Monoclinic Pb4As2ClBr from first principles

Pb4As2ClBr was modelled from Sr4As2ClBr (P2/m; itself a constructed crystal) by replacing Sr by Pb.

How was it computed?
Structure relaxed by r2SCAN in our DFT code. Relaxed separately: the hybrid HSE06 (our DFT code), PBEsol (our DFT code) and r2SCAN+rVV10+SOC (our DFT code).

Computing times, on virtual CPUs of a shared AMD EPYC server
Method | k-points | One run
r2SCAN (our DFT code) | 4×6×4 | 71 s on 1 CPU
r2SCAN (VASP) | 4×6×4 | not given
PBEsol (our DFT code) | 4×6×4 | 48 s on 1 CPU
r2SCAN+rVV10+SOC (our DFT code) | 4×6×4 | 86 s on 2 CPUs
HSE06 (our DFT code) | 2×4×2 | 60 s on 1 CPU
HSE12s (our DFT code) | 2×4×2 | 65 s on 1 CPU
One run is the wall time to compute the 8-atom cell from scratch, at fixed geometry with those k-points, plus any analysis of its bands, orbitals and charges, which differs between methods. Semilocal runs correct the energies, forces and stresses of HSE06 (our DFT code) and HSE12s (our DFT code) for a coarse k-mesh, and a single run's time leaves them out.

The formation energy's elemental references include the Br2 molecule.

What does the calculation predict?
Formation energy (eV/atom): r2SCAN gives −0.584, HSE06 gives −0.484, PBEsol gives −0.445, r2SCAN+rVV10+SOC gives −0.512
Volume per atom (Å³): r2SCAN gives 30.20, HSE06 gives 30.26, PBEsol gives 29.01, r2SCAN+rVV10+SOC gives 29.42
Bulk modulus (GPa): PBEsol gives 43
Shear modulus (GPa): PBEsol gives 20
Debye temperature from elasticity (K): PBEsol gives 173
Highest TO phonon at Γ (cm⁻¹): r2SCAN gives 165, PBEsol gives 164

It has no band gap in r2SCAN. It has none in HSE06 or HSE12s either. The machine-learned potential SevenNet-l3i5 disagrees on the Debye temperature from elasticity, giving 123 K.

What is known of its stability?
At 0 K, r2SCAN finds no imaginary vibration at the zone centre.

Where are the atoms?
{"space_group": "P2/m (No. 10)", "abc_angstrom": [7.54, 4.353, 7.779], "angles": [90, 108.84, 90], "sites": [["Cl", "1g", 0.5, 0, 0.5], ["As", "1a", 0, 0, 0], ["As", "1e", 0.5, 0.5, 0], ["Br", "1f", 0, 0.5, 0.5], ["Pb", "2m", 0.7354, 0, 0.2137], ["Pb", "2n", 0.2414, 0.5, 0.2163]]}